Relaxed point defects in Ba15Lu15ScIr4O45 (P1)

Each is one defect in a periodic cell, named by the atoms that it adds and removes. Nearby atoms may have rearranged, and its site needn't be the most stable one. Unless it was free, the lattice is the bulk crystal's, which may come from another functional.

O in place of one Sc atom (Ba15Ir4Lu15O46, charge -5), loosely relaxed in r2SCAN:
80
Lattice="-10.217 0.0002 0.0001 3.4058 -5.8982 -8.1671 1.7022 -8.8473 8.1687" pbc="T T T"
Ir -0.001 -5.897 -7.207
Ba -3.332 -6.103 -6.431
O -0.856 -7.312 -5.922
O -0.838 -4.434 -5.93
O -5.876 -7.416 -5.84
O 1.582 -5.97 -5.817
O -6.315 -4.308 -5.766
Lu -1.682 -8.874 -4.682
O -3.498 -4.378 -4.742
Lu -6.852 -5.889 -4.56
Lu -0.029 -5.883 -4.264
Lu -5.074 -8.846 -4.225
O -3.272 -8.41 -3.175
O -0.531 -7.656 -3.2
O -5.728 -10.553 -3.105
O -1.22 -10.416 -3.138
O -6.137 -7.428 -3.005
O 1.723 -5.798 -3
O -6.018 -4.527 -2.966
O -0.974 -4.451 -2.962
Ba -3.505 -5.683 -2.458
Ba 1.76 -8.772 -2.387
Ba -8.505 -2.996 -2.425
O -3.563 -2.914 -2.385
Ba -3.372 -11.847 -2.138
Lu 3.271 -11.849 -1.596
Lu -1.703 -8.735 -1.617
Lu -6.797 -5.911 -1.499
Lu -1.657 -2.936 -1.461
O -5.242 -11.87 -0.428
O -2.498 -10.214 -0.391
O 0.084 -8.77 -0.381
O -2.595 -7.25 -0.388
O -7.678 -1.631 -0.358
O -2.413 -13.351 -0.274
O 2.425 -13.293 -0.304
O 2.476 -10.286 -0.325
O -7.76 -4.44 -0.255
O 2.541 -7.4 -0.233
O -5.072 -5.788 -0.244
O -2.42 -4.488 -0.157
Ba -5.046 -2.981 -0.247
O 0.089 -2.953 -0.231
O -2.423 -1.398 -0.163
Ba 0.007 -5.871 -0.112
Ba -0.1 -11.826 -0.042
Ba -4.96 -9.117 0.021
Ba -4.965 -14.51 0.082
Ir 1.687 -8.854 0.946
Ir -3.392 -5.895 0.958
Ir -8.51 -2.98 0.98
Ba -1.683 -8.762 1.699
Ba 3.458 -11.765 1.769
Ba -6.792 -5.942 1.817
Ba -1.675 -2.893 1.844
O 0.85 -10.314 2.222
O -4.424 -10.298 2.274
O -6.961 -8.88 2.32
O 0.951 -7.377 2.253
O -4.37 -7.244 2.277
O -1.763 -6.019 2.26
O -4.098 -4.448 2.277
O 0.786 -4.316 2.281
O -6.876 -3.146 2.299
O -1.754 -10.429 3.448
Lu -5.162 -8.848 3.549
Lu -0.011 -5.886 3.51
Lu -0.165 -11.847 3.605
Lu -3.446 -11.797 3.731
Lu 1.613 -8.893 3.909
Lu -3.433 -5.901 3.906
O 0.397 -7.475 4.999
O -1.651 -5.418 4.971
O 0.907 -10.52 5.115
O -4.61 -10.422 5.055
O -6.831 -8.628 5.136
O -4.057 -7.573 5.105
Ba -1.707 -9.077 5.705
Lu -5.07 -8.928 6.608
O -3.302 -8.97 7.823

O in place of one Ir atom (Ba15Ir3Lu15O46Sc, charge -3), loosely relaxed in r2SCAN:
80
Lattice="-10.217 0.0002 0.0001 3.4058 -5.8982 -8.1671 1.7022 -8.8473 8.1687" pbc="T T T"
Ir 0.03 -5.885 -7.161
Ba -3.346 -5.92 -6.339
O -5.68 -7.326 -5.856
O 1.666 -6.082 -5.9
O -0.648 -4.377 -5.866
O -6.078 -4.278 -5.908
O -0.969 -7.164 -5.802
Lu -6.788 -5.892 -4.674
Lu -1.677 -8.769 -4.512
Lu -5.11 -8.838 -4.208
Lu -0.011 -5.833 -4.217
O 1.805 -5.369 -3.235
O -5.644 -4.756 -3.17
O -6.431 -7.521 -3.119
O -1.132 -4.422 -3.08
O -3.3 -2.578 -3.074
O 1.816 -11.513 -2.975
O -5.711 -10.493 -2.975
O -0.996 -10.312 -2.869
O -3.373 -8.562 -2.943
O -0.714 -7.449 -2.949
Ba -3.278 -11.864 -2.492
Ba 1.57 -8.931 -2.398
Ba -8.535 -2.867 -2.373
Ba -3.429 -5.844 -2.102
Lu -6.965 -5.877 -1.608
Lu 3.432 -11.804 -1.508
Lu -1.667 -2.871 -1.528
Lu -1.731 -8.857 -1.45
O 2.511 -7.474 -0.36
O -5.295 -5.644 -0.428
O -7.982 -4.435 -0.357
O -2.585 -13.325 -0.303
O -2.392 -10.465 -0.251
O 2.436 -10.335 -0.264
Ba -5.262 -8.86 -0.336
O -2.394 -4.385 -0.305
O 2.656 -13.354 -0.23
O -5.071 -11.69 -0.224
O 0.005 -8.694 -0.2
O 0.08 -2.734 -0.244
O -7.547 -1.574 -0.225
O -2.614 -1.443 -0.235
Ba 0.051 -11.816 -0.126
O -2.871 -7.579 -0.025
Ba -0.18 -5.859 0.108
Ba -4.928 -3.131 0.129
Sc -3.374 -11.787 0.919
Ir 1.708 -8.845 0.979
Ir -8.491 -2.942 0.992
O -3.766 -7.509 1.191
Ba -6.871 -5.878 1.665
Ba -1.66 -2.948 1.83
Ba 3.434 -11.794 1.851
Ba -1.664 -8.859 1.922
O -6.835 -9.056 2.243
O -1.739 -12.037 2.322
O 0.837 -10.206 2.306
O 1.07 -7.367 2.334
O 0.756 -4.282 2.344
O -4.005 -10.308 2.372
O -6.842 -3.112 2.351
O -1.648 -6.291 2.534
O -3.807 -4.104 2.582
O -5.379 -6.643 3.415
Lu 0.014 -11.781 3.547
Lu -5.105 -8.773 3.561
Lu 0.065 -5.924 3.626
Lu -3.405 -5.852 3.811
Lu 1.792 -8.84 3.917
Lu -3.386 -11.816 3.956
O -4.599 -10.496 5.098
O 1.068 -10.469 5.08
O -3.782 -7.789 5.107
O -6.678 -8.71 5.162
O 0.718 -7.429 5.168
Ba -1.589 -8.818 5.801
Lu -4.978 -8.937 6.633
O -3.305 -8.74 7.93
Ba -8.448 -8.828 8.069

O in place of one Ir atom (Ba15Ir3Lu15O46Sc, charge -5), loosely relaxed in r2SCAN:
80
Lattice="-10.217 0.0002 0.0001 3.4058 -5.8982 -8.1671 1.7022 -8.8473 8.1687" pbc="T T T"
Ir -0.018 -5.964 -7.173
Ba -3.391 -5.932 -6.34
O -5.834 -7.431 -5.902
O -0.864 -7.35 -5.888
O 1.618 -6.096 -5.891
O -6.068 -4.301 -5.864
O -0.832 -4.596 -5.799
Lu -6.815 -5.926 -4.722
Lu -1.716 -8.85 -4.642
Lu -5.168 -8.873 -4.229
Lu 0.048 -5.93 -4.217
O -3.365 -8.399 -3.193
O -6.425 -7.5 -3.162
O 1.856 -5.374 -3.207
O -5.552 -4.816 -3.207
O -1.254 -10.42 -3.127
O -0.637 -7.605 -3.088
O -1.011 -4.506 -2.987
O -3.347 -2.779 -2.97
O -5.835 -10.422 -2.897
Ba -3.479 -11.947 -2.438
Ba -3.302 -5.87 -2.38
Ba -8.594 -2.811 -2.412
Ba 1.677 -8.932 -2.161
Lu -1.862 -8.889 -1.568
Lu -6.803 -5.827 -1.645
Lu 3.384 -11.858 -1.509
Lu -1.672 -2.965 -1.507
O -0.167 -8.961 -0.396
O 2.512 -7.234 -0.395
O -5.006 -5.955 -0.416
O -7.598 -4.266 -0.403
O 2.549 -10.399 -0.274
O -2.736 -10.342 -0.289
O -2.542 -7.291 -0.282
O 0.058 -2.892 -0.261
O -2.571 -1.444 -0.282
O -2.564 -13.304 -0.194
O 2.447 -13.349 -0.232
O -5.128 -11.916 -0.203
O -2.608 -4.425 -0.24
O -7.65 -1.509 -0.243
Ba -5.058 -2.907 -0.119
Ba 0.133 -11.556 0.086
Ba -5.515 -8.836 0.056
Ba 0.098 -6.289 0.145
Sc -3.458 -11.824 0.92
Ir -8.491 -2.95 0.947
Ir -3.408 -5.879 0.961
Ba -6.675 -5.737 1.699
Ba 3.27 -11.761 1.837
Ba -1.86 -8.857 1.777
Ba -1.631 -3.029 1.83
O -6.862 -3.012 2.246
O -4.249 -7.304 2.316
O -1.822 -5.761 2.325
O -4.193 -4.438 2.256
O 0.798 -4.336 2.278
O -1.777 -11.977 2.358
O 0.916 -10.505 2.409
O -4.079 -10.365 2.4
O -6.745 -9.182 2.409
O 0.172 -7.735 2.509
O -7.898 -6.589 3.55
Lu -0.015 -11.869 3.618
Lu -5.094 -8.895 3.615
Lu 0.174 -5.981 3.628
Lu 1.706 -8.778 3.677
Lu -3.411 -5.902 3.929
Lu -3.383 -11.855 3.953
O -4.077 -7.569 5.144
O -1.635 -5.755 5.112
O -4.447 -10.464 5.196
O 0.941 -10.471 5.189
O -6.733 -8.816 5.252
O 0.609 -7.588 5.375
Ba -1.648 -8.84 5.75
Lu -5.065 -8.851 6.663
Ba 1.646 -8.854 7.807
O -3.35 -8.923 7.925

Ba in place of one O atom (Ba16Ir4Lu15O44Sc, charge +2), loosely relaxed in r2SCAN:
80
Lattice="-10.217 0.0002 0.0001 3.4058 -5.8982 -8.1671 1.7022 -8.8473 8.1687" pbc="T T T"
Ir -0.045 -5.941 -7.144
Ba -3.372 -5.904 -6.265
O -5.824 -7.338 -5.932
O 1.608 -6.003 -5.867
O -0.871 -7.298 -5.795
O -0.803 -4.481 -5.847
O -6.178 -4.197 -5.79
Lu -6.857 -5.913 -4.615
Lu -1.762 -8.814 -4.546
Lu -5.076 -8.895 -4.417
Lu -0.044 -5.855 -4.225
O -5.365 -10.895 -3.388
O -6.332 -7.575 -3.173
O -3.44 -8.672 -2.982
O -0.961 -7.381 -2.983
O 1.743 -5.74 -3.017
O -5.773 -4.728 -3.049
O -1.076 -4.45 -3.005
O -3.356 -2.825 -2.978
O 1.965 -11.187 -2.88
O -1.02 -10.233 -2.929
Ba 1.215 -8.564 -2.508
Ba -8.54 -2.97 -2.373
Ba -3.207 -11.781 -2.335
Ba -3.378 -5.849 -2.305
Lu 3.4 -12.319 -1.695
Ba -6.26 -9.488 -1.532
Lu -6.799 -5.926 -1.513
Lu -1.701 -2.949 -1.496
Lu -1.817 -8.78 -1.421
O 2.613 -7.553 -0.359
O 2.422 -13.385 -0.268
O -5.221 -11.737 -0.327
O 0.065 -8.879 -0.275
O -7.74 -4.442 -0.277
O 0.048 -2.922 -0.263
O -5.065 -5.839 -0.188
O -2.54 -4.476 -0.175
O -7.692 -1.541 -0.243
O -2.621 -1.476 -0.217
O -2.669 -13.258 -0.138
O -2.614 -10.281 -0.133
O -2.493 -7.227 -0.106
Ba -0.006 -5.841 -0.073
Ba -0.006 -11.809 -0.045
Ba -5.14 -2.995 0.015
Ba 0.009 -0.13 0.013
Ba -4.589 -8.517 0.681
Ir 1.848 -9.081 0.829
Ir -8.527 -2.952 0.948
Sc -3.461 -11.778 1.011
Ir -3.415 -5.809 1.129
Ba 3.307 -11.832 1.821
Ba -1.358 -8.814 1.948
Ba -6.936 -5.936 1.852
Ba -1.736 -2.933 1.856
O 0.708 -4.297 2.203
O 0.898 -10.331 2.264
O -6.803 -9.039 2.336
O -6.857 -3.024 2.267
O -1.813 -11.965 2.376
O 1.02 -7.313 2.356
O -1.827 -5.941 2.419
O -4.108 -4.367 2.445
O -3.963 -10.19 2.52
O -4.384 -7.039 2.62
Lu 0.005 -5.882 3.476
Lu -0.015 -11.835 3.592
Lu -5.127 -8.806 3.768
Lu 1.693 -8.884 3.867
Lu -3.441 -11.821 4.017
Lu -3.331 -5.8 4.129
O 0.133 -7.724 4.889
O 1.006 -10.531 5.114
O -4.528 -10.37 5.235
O -6.812 -8.538 5.191
O -4.086 -7.456 5.326
Ba -1.921 -9.113 5.832
Lu -5.168 -8.85 6.769
O -3.432 -8.881 8.005

Ba in place of one O atom (Ba16Ir4Lu15O44Sc, charge +4), relaxed in r2SCAN:
80
Lattice="-10.217 0.0002 0.0001 3.4058 -5.8982 -8.1671 1.7022 -8.8473 8.1687" pbc="T T T"
Ir -0.048 -5.885 -7.136
Ba -3.37 -5.943 -6.323
O -5.956 -7.454 -5.832
O -0.881 -7.276 -5.828
O 1.605 -5.899 -5.839
O -5.899 -4.364 -5.839
O -0.789 -4.463 -5.738
Lu -1.745 -8.819 -4.616
Lu -6.806 -5.88 -4.578
Lu -5.152 -8.829 -4.207
Lu -0.022 -5.927 -4.186
O -0.803 -10.256 -3.174
O 3.989 -10.325 -2.98
O -3.379 -8.986 -2.976
O -0.973 -7.45 -3.008
O -5.904 -7.231 -2.989
O 1.765 -5.967 -2.982
O -6.119 -4.34 -2.996
O -0.871 -4.388 -2.925
O -3.316 -2.889 -2.95
Ba -3.922 -11.62 -2.466
Ba -3.395 -5.959 -2.393
Ba 1.673 -8.742 -2.331
Ba -8.66 -3.224 -2.341
Ba -0.918 -12.47 -2.05
Lu 3.216 -11.823 -1.478
Lu -1.695 -8.887 -1.505
Lu -6.792 -5.879 -1.493
Lu -1.707 -2.999 -1.409
O -2.219 -10.714 -0.452
O -2.637 -13.471 -0.299
O -5.119 -11.757 -0.279
Ba -5.244 -8.824 -0.26
O -2.614 -4.563 -0.318
O -7.766 -1.723 -0.256
O 2.488 -13.31 -0.184
O 2.474 -10.265 -0.23
O 0.035 -8.769 -0.197
O -2.699 -7.479 -0.234
O 2.565 -7.461 -0.232
O -5.064 -5.929 -0.234
O -7.752 -4.47 -0.187
O 0.02 -3.053 -0.171
O -2.606 -1.457 -0.17
Ba 0.013 -5.925 -0.088
Ba -5.054 -3.011 -0.044
Ba -0.051 -0.064 -0.023
Ba 0.313 -11.603 0.574
Sc -3.322 -11.889 0.867
Ir -3.398 -5.919 0.918
Ir 1.701 -8.836 1.053
Ir -8.548 -3.04 1.056
Ba -6.846 -5.892 1.84
Ba 3.569 -11.857 1.862
Ba -1.668 -8.808 1.851
Ba -1.642 -2.852 1.864
O -1.625 -5.813 2.125
O -4.128 -4.308 2.114
O -4.146 -10.399 2.181
O -6.872 -8.954 2.28
O -6.905 -2.969 2.335
O -1.722 -11.831 2.394
O 0.987 -7.433 2.412
O 0.94 -4.421 2.415
O 0.871 -10.147 2.523
O -4.172 -7.211 2.545
Lu -5.086 -8.909 3.341
Lu -3.189 -5.61 3.539
Lu 0.012 -5.939 3.577
Lu 0.033 -11.787 3.756
Lu -3.365 -11.743 3.953
Lu 1.823 -8.803 4.053
O -4.033 -9.888 4.997
O -6.401 -8.297 5.033
O -1.795 -6.223 5.065
O 0.823 -7.294 5.211
O 0.999 -10.376 5.312
Ba -1.537 -8.991 5.845
Lu -5.221 -9.228 6.725
O -3.412 -8.823 7.839

Ba in place of one O atom (Ba16Ir4Lu15O44Sc, charge -2), relaxed in r2SCAN:
80
Lattice="-10.217 0.0002 0.0001 3.4058 -5.8982 -8.1671 1.7022 -8.8473 8.1687" pbc="T T T"
Ir 0.061 -5.73 -7.068
Ba -3.457 -5.948 -6.391
O -5.905 -7.453 -5.9
O -5.846 -4.44 -5.882
O 1.646 -5.505 -5.783
O -0.817 -4.364 -5.801
Lu -6.872 -5.948 -4.62
Lu -1.793 -8.873 -4.229
Lu -5.024 -8.831 -4.206
Lu -0.092 -5.975 -4.231
O 1.904 -11.246 -3.177
O -5.553 -10.614 -3.197
O -5.91 -4.651 -3.086
O -6.223 -7.507 -3.033
O 1.721 -5.807 -2.958
O -0.962 -4.364 -2.89
O -3.434 -2.829 -2.917
O -3.394 -8.743 -2.78
O -0.952 -10.351 -2.71
O -0.854 -7.36 -2.618
Ba 1.458 -3.057 -2.506
Ba -3.321 -11.727 -2.366
Ba 1.509 -8.744 -2.377
Ba -3.295 -5.902 -2.284
Lu 3.446 -11.594 -1.6
Lu -6.858 -6.051 -1.539
Lu -1.764 -2.905 -1.408
Lu -1.716 -8.801 -1.282
Ba -5.631 -3.091 -1.119
O 2.302 -12.935 -0.557
O -7.751 -4.424 -0.358
O -7.795 -1.523 -0.406
O -2.382 -13.109 -0.295
O -5.059 -11.913 -0.301
O 2.688 -10.109 -0.273
O 0.102 -2.982 -0.301
O 2.459 -7.382 -0.183
O -5.116 -5.913 -0.223
Ba 0.008 -5.932 -0.248
O -5.056 -0.246 -0.208
O -2.72 -10.228 -0.091
O 0.03 -8.883 -0.082
O -2.549 -7.236 -0.086
O -2.635 -4.376 -0.115
O -2.341 -1.256 -0.13
Ba 0.062 -11.743 0.014
Ba -5.093 -8.753 0.004
Sc -3.418 -11.801 0.92
Ir -8.463 -2.963 0.938
Ir 1.732 -8.84 1.055
Ir -3.476 -5.87 1.109
Ba -4.168 -2.421 1.346
Ba 3.33 -11.749 1.746
Ba -6.814 -5.814 1.828
Ba -1.675 -8.801 1.98
Ba -1.267 -3.249 1.953
O -4.301 -10.425 2.333
O 0.89 -7.465 2.338
O -4.192 -7.361 2.342
O 1.015 -4.402 2.264
O -1.776 -11.687 2.374
O 0.919 -10.255 2.411
O -6.857 -8.82 2.351
O -1.786 -5.959 2.351
O -6.833 -2.979 2.361
O -4.485 -4.691 2.63
Lu 0.069 -5.914 3.538
Lu -5.109 -8.849 3.576
Lu -0.032 -11.816 3.656
Lu -3.42 -11.852 3.843
Lu 1.694 -8.818 3.998
Lu -3.357 -5.852 4.063
O -4.568 -10.426 5.08
O 0.533 -7.404 5.104
O 0.881 -10.398 5.226
O -6.727 -8.522 5.158
O -3.983 -7.595 5.161
Ba -1.631 -8.8 5.925
Lu -5.09 -8.816 6.653
Ba 1.678 -8.842 8.079

Ba in place of one O atom (Ba16Ir4Lu15O44Sc, charge +3, atomic moments summing to 0.5 μB), loosely relaxed in r2SCAN:
80
Lattice="-10.217 0.0002 0.0001 3.4058 -5.8982 -8.1671 1.7022 -8.8473 8.1687" pbc="T T T"
Ir -0.04 -5.878 -7.126
Ba -3.359 -5.943 -6.315
O -5.97 -7.462 -5.838
O -0.836 -7.312 -5.84
O 1.613 -5.883 -5.836
O -5.893 -4.37 -5.83
O -0.809 -4.475 -5.711
Lu -1.727 -8.856 -4.632
Lu -6.806 -5.887 -4.583
Lu -5.141 -8.843 -4.206
Lu -0.018 -5.928 -4.185
O -0.697 -10.211 -3.188
O 4.012 -10.339 -2.987
O -3.352 -9.061 -3.01
O -1.021 -7.423 -3.042
O -5.878 -7.223 -3.008
O 1.763 -5.99 -2.987
O -6.15 -4.329 -3.003
O -0.861 -4.374 -2.919
O -3.329 -2.891 -2.937
Ba -3.888 -11.678 -2.472
Ba -3.376 -5.918 -2.409
Ba 1.691 -8.779 -2.347
Ba -8.653 -3.19 -2.337
Ba -0.851 -12.409 -1.937
Lu 3.23 -11.811 -1.477
Lu -1.672 -8.888 -1.543
Lu -6.797 -5.886 -1.504
Lu -1.7 -2.959 -1.403
O -2.27 -10.65 -0.414
O -2.644 -13.456 -0.268
O -5.121 -11.771 -0.261
O -2.642 -7.437 -0.319
O -5.05 -5.902 -0.296
O -2.607 -4.491 -0.314
O 2.472 -13.282 -0.173
O 2.505 -10.247 -0.213
Ba -5.193 -8.804 -0.18
O 0.057 -8.774 -0.217
O 2.578 -7.459 -0.233
O -7.753 -4.464 -0.2
O 0.02 -3.037 -0.166
O -7.75 -1.718 -0.241
O -2.593 -1.427 -0.163
Ba 0.006 -5.923 -0.08
Ba -5.055 -3.015 -0.054
Ba -0.046 -0.055 -0.017
Ba 0.377 -11.591 0.647
Sc -3.327 -11.875 0.888
Ir -3.385 -5.929 0.85
Ir 1.713 -8.815 1.062
Ir -8.553 -3.035 1.056
Ba -1.681 -8.821 1.809
Ba -6.838 -5.886 1.83
Ba 3.606 -11.815 1.886
Ba -1.674 -2.905 1.872
O -1.668 -5.908 2.128
O -4.195 -4.396 2.108
O -4.193 -10.404 2.24
O -4.135 -7.358 2.175
O -6.873 -8.905 2.315
O -6.904 -2.955 2.331
O -1.73 -11.814 2.411
O 0.988 -7.407 2.406
O 0.893 -4.405 2.407
O 0.869 -10.125 2.549
Lu -5.075 -8.807 3.402
Lu -3.326 -5.78 3.513
Lu -0.03 -5.938 3.576
Lu 0.018 -11.778 3.777
Lu -3.386 -11.728 3.967
Lu 1.801 -8.802 4.065
O -4.031 -9.889 5.027
O -1.795 -6.182 5.045
O -6.504 -8.497 5.115
O 0.796 -7.293 5.215
O 0.959 -10.366 5.313
Ba -1.559 -8.964 5.849
Lu -5.219 -9.208 6.741
O -3.403 -8.825 7.871

Ba in place of one O atom (Ba16Ir4Lu15O44Sc, charge +1, atomic moments summing to 0.4 μB), loosely relaxed in r2SCAN:
80
Lattice="-10.217 0.0002 0.0001 3.4058 -5.8982 -8.1671 1.7022 -8.8473 8.1687" pbc="T T T"
Ir -0.058 -5.957 -7.143
Ba -3.401 -5.872 -6.256
O -5.844 -7.346 -5.915
O 1.609 -6.04 -5.876
O -0.856 -4.489 -5.872
O -6.036 -4.31 -5.865
O -0.878 -7.287 -5.78
Lu -6.885 -5.886 -4.603
Lu -1.761 -8.8 -4.545
Lu -5.076 -8.885 -4.417
Lu -0.024 -5.814 -4.227
O -5.343 -10.889 -3.412
O -6.321 -7.576 -3.162
O -3.436 -8.649 -2.992
O -0.962 -7.36 -2.986
O 1.724 -5.832 -2.951
O -5.796 -4.725 -3.037
O -1.062 -4.437 -2.978
O -3.378 -2.893 -2.976
O 1.976 -11.184 -2.882
O -1.015 -10.223 -2.93
Ba 1.214 -8.546 -2.502
Ba -3.193 -11.789 -2.352
Ba -3.379 -5.828 -2.31
Ba -8.542 -2.965 -2.343
Lu 3.396 -12.351 -1.693
Ba -6.267 -9.521 -1.541
Lu -6.798 -5.932 -1.503
Lu -1.713 -2.949 -1.484
Lu -1.819 -8.763 -1.429
O -5.17 -11.811 -0.392
O 2.644 -7.561 -0.351
O 2.417 -13.443 -0.301
O 0.052 -8.865 -0.276
O -2.578 -13.208 -0.16
O -2.641 -10.251 -0.152
O -5.058 -5.827 -0.181
O -7.732 -4.452 -0.249
O -2.544 -4.481 -0.163
O 0.022 -2.919 -0.229
O -7.689 -1.51 -0.208
O -2.647 -1.501 -0.201
O -2.494 -7.218 -0.106
Ba -0.004 -5.832 -0.086
Ba 0.003 -11.82 -0.033
Ba -5.151 -2.985 0.013
Ba 0.014 -0.124 0.036
Ba -4.611 -8.494 0.667
Ir 1.844 -9.06 0.824
Sc -3.448 -11.777 0.99
Ir -8.532 -2.946 0.959
Ir -3.415 -5.811 1.137
Ba 3.309 -11.794 1.762
Ba -1.364 -8.822 1.942
Ba -6.935 -5.937 1.868
Ba -1.737 -2.932 1.87
O 0.702 -4.295 2.198
O 0.893 -10.316 2.265
O -6.81 -8.973 2.316
O -6.855 -3.015 2.267
O -1.796 -11.868 2.372
O 1.021 -7.302 2.357
O -1.828 -5.943 2.425
O -4.048 -10.241 2.479
O -4.117 -4.373 2.454
O -4.37 -7.061 2.631
Lu 0.007 -5.879 3.476
Lu 0.004 -11.825 3.604
Lu -5.141 -8.847 3.766
Lu 1.692 -8.897 3.865
Lu -3.472 -11.837 3.997
Lu -3.328 -5.804 4.136
O 0.123 -7.718 4.862
O 0.912 -10.476 5.154
O -6.81 -8.565 5.202
O -4.439 -10.342 5.266
O -4.081 -7.454 5.323
Ba -1.908 -9.151 5.815
Lu -5.147 -8.849 6.769
O -3.428 -8.89 8.008

Ba in place of one O atom (Ba16Ir4Lu15O44Sc, charge -1, atomic moments summing to 0.3 μB), loosely relaxed in r2SCAN:
80
Lattice="-10.217 0.0002 0.0001 3.4058 -5.8982 -8.1671 1.7022 -8.8473 8.1687" pbc="T T T"
Ir 0.035 -5.759 -7.058
Ba -3.427 -5.935 -6.364
O -5.883 -7.439 -5.894
O -5.844 -4.435 -5.881
O 1.638 -5.553 -5.785
O -0.848 -4.398 -5.78
Lu -6.856 -5.94 -4.625
Lu -1.76 -8.909 -4.206
Lu -5.023 -8.836 -4.2
Lu -0.063 -5.955 -4.211
O 1.898 -11.245 -3.165
O -5.551 -10.618 -3.193
O -5.884 -4.666 -3.108
O -6.225 -7.505 -3.047
O 1.73 -5.806 -2.964
O -0.972 -4.368 -2.896
O -3.43 -2.841 -2.926
O -3.395 -8.724 -2.788
O -0.963 -10.35 -2.729
O -0.88 -7.373 -2.684
Ba 1.447 -3.045 -2.504
Ba -3.324 -11.732 -2.365
Ba 1.521 -8.752 -2.353
Ba -3.31 -5.889 -2.292
Lu 3.446 -11.607 -1.596
Lu -6.853 -6.051 -1.54
Lu -1.763 -2.907 -1.406
Lu -1.727 -8.785 -1.281
Ba -5.693 -3.097 -1.149
O 2.322 -12.953 -0.521
O -7.807 -1.503 -0.395
O -2.385 -13.127 -0.276
O -5.055 -11.909 -0.302
O 2.678 -10.117 -0.273
O -7.76 -4.432 -0.349
O 0.101 -2.993 -0.284
O 2.467 -7.383 -0.184
O -5.11 -5.912 -0.224
Ba 0.011 -5.92 -0.208
O -5.067 -0.263 -0.201
O -2.703 -10.233 -0.101
O 0.029 -8.862 -0.097
O -2.55 -7.218 -0.096
O -2.625 -4.372 -0.097
O -2.345 -1.266 -0.12
Ba 0.063 -11.734 0.008
Ba -5.101 -8.765 0.013
Sc -3.416 -11.799 0.917
Ir -8.454 -2.952 0.945
Ir 1.729 -8.837 1.05
Ir -3.472 -5.869 1.113
Ba -4.192 -2.496 1.252
Ba 3.333 -11.76 1.75
Ba -6.817 -5.82 1.831
Ba -1.673 -8.799 1.98
Ba -1.248 -3.188 1.969
O -4.296 -10.419 2.324
O -6.864 -8.824 2.347
O 0.895 -7.454 2.332
O -4.188 -7.359 2.347
O -1.785 -5.94 2.35
O 1.02 -4.389 2.27
O -1.773 -11.697 2.379
O 0.92 -10.257 2.404
O -6.809 -2.918 2.372
O -4.465 -4.683 2.638
Lu 0.065 -5.906 3.538
Lu -5.117 -8.847 3.572
Lu -0.027 -11.796 3.655
Lu -3.426 -11.838 3.835
Lu 1.69 -8.813 3.996
Lu -3.35 -5.871 4.066
O -4.584 -10.422 5.063
O 0.517 -7.407 5.099
O 0.884 -10.4 5.228
O -6.735 -8.518 5.16
O -3.984 -7.599 5.167
Ba -1.633 -8.807 5.928
Lu -5.095 -8.813 6.648
Ba 1.682 -8.833 8.066

Ba in place of one Lu atom (Ba16Ir4Lu14O45Sc, charge -1), loosely relaxed in r2SCAN:
80
Lattice="-10.217 0.0002 0.0001 3.4058 -5.8982 -8.1671 1.7022 -8.8473 8.1687" pbc="T T T"
Ba 3.377 -5.931 -8.091
Ir 0.009 -5.895 -7.157
Ba -3.332 -5.893 -6.222
O -5.774 -7.334 -5.766
O -0.906 -7.288 -5.833
O 1.653 -6.082 -5.839
O -6.144 -4.241 -5.775
Lu -1.671 -8.863 -4.51
Lu -6.828 -5.861 -4.545
Lu -0.068 -5.897 -4.269
Lu -5.11 -8.859 -4.166
O -1.816 -4.828 -3.653
O -5.78 -10.557 -3.017
O -1.081 -10.377 -2.958
O -3.329 -8.659 -2.96
O -0.632 -7.57 -3.011
O -6.187 -7.394 -2.969
O 1.726 -5.571 -3.004
O -5.723 -4.549 -2.963
Ba -3.41 -11.811 -2.352
Ba 1.714 -8.814 -2.355
Ba -3.53 -6.075 -2.263
Ba -8.297 -2.94 -2.272
Ba -1.669 -3.013 -1.752
Lu 3.402 -11.816 -1.475
Lu -6.814 -5.854 -1.457
Lu -1.694 -8.826 -1.444
O 2.47 -10.287 -0.271
O 0.07 -8.734 -0.257
O -7.607 -7.406 -0.252
O -2.778 -13.344 -0.245
O 2.617 -13.335 -0.193
Ba 0.02 -11.761 -0.16
O -5.104 -11.666 -0.239
O -2.482 -10.409 -0.231
O -2.769 -1.492 -0.199
O -2.67 -7.438 -0.136
O -5.103 -5.851 -0.134
O -2.502 -4.669 -0.146
O -7.715 -4.432 -0.125
O 0.177 -2.814 -0.14
O -7.531 -1.568 -0.125
Ba -5.148 -8.825 0.019
Ba 0.019 -5.914 0.084
Ba -5.096 -2.969 0.106
Sc -3.438 -11.815 0.94
Ir 1.705 -8.805 0.968
Ir -3.423 -5.959 1.094
Ir -8.459 -2.941 1.103
Ba -1.701 -2.967 1.782
Ba 3.346 -11.733 1.913
Ba -1.714 -8.88 1.925
Ba -6.812 -5.911 1.899
O 0.669 -10.131 2.134
O 1.144 -13.161 2.181
O -1.804 -12.08 2.17
O -6.872 -8.925 2.32
O 0.999 -7.35 2.309
O -4.098 -10.281 2.367
O -4.381 -7.255 2.442
O -1.771 -6.082 2.381
O -4.106 -4.433 2.384
O 0.763 -4.306 2.379
O -6.84 -3.124 2.448
Lu -0.007 -11.797 3.315
Lu 0.002 -5.936 3.62
Lu -5.124 -8.838 3.65
Lu -3.363 -11.719 3.941
Lu 1.735 -8.923 3.902
Lu -3.418 -5.895 4.003
O 1.644 -10.948 4.548
O -1.537 -10.825 4.569
O 0.574 -7.532 5.141
O -4.472 -10.349 5.184
O -6.756 -8.606 5.163
O -4.163 -7.496 5.241
O -1.633 -5.669 5.172
Ba -1.817 -8.706 5.883
Lu -5.132 -8.86 6.742
O -3.395 -8.697 8
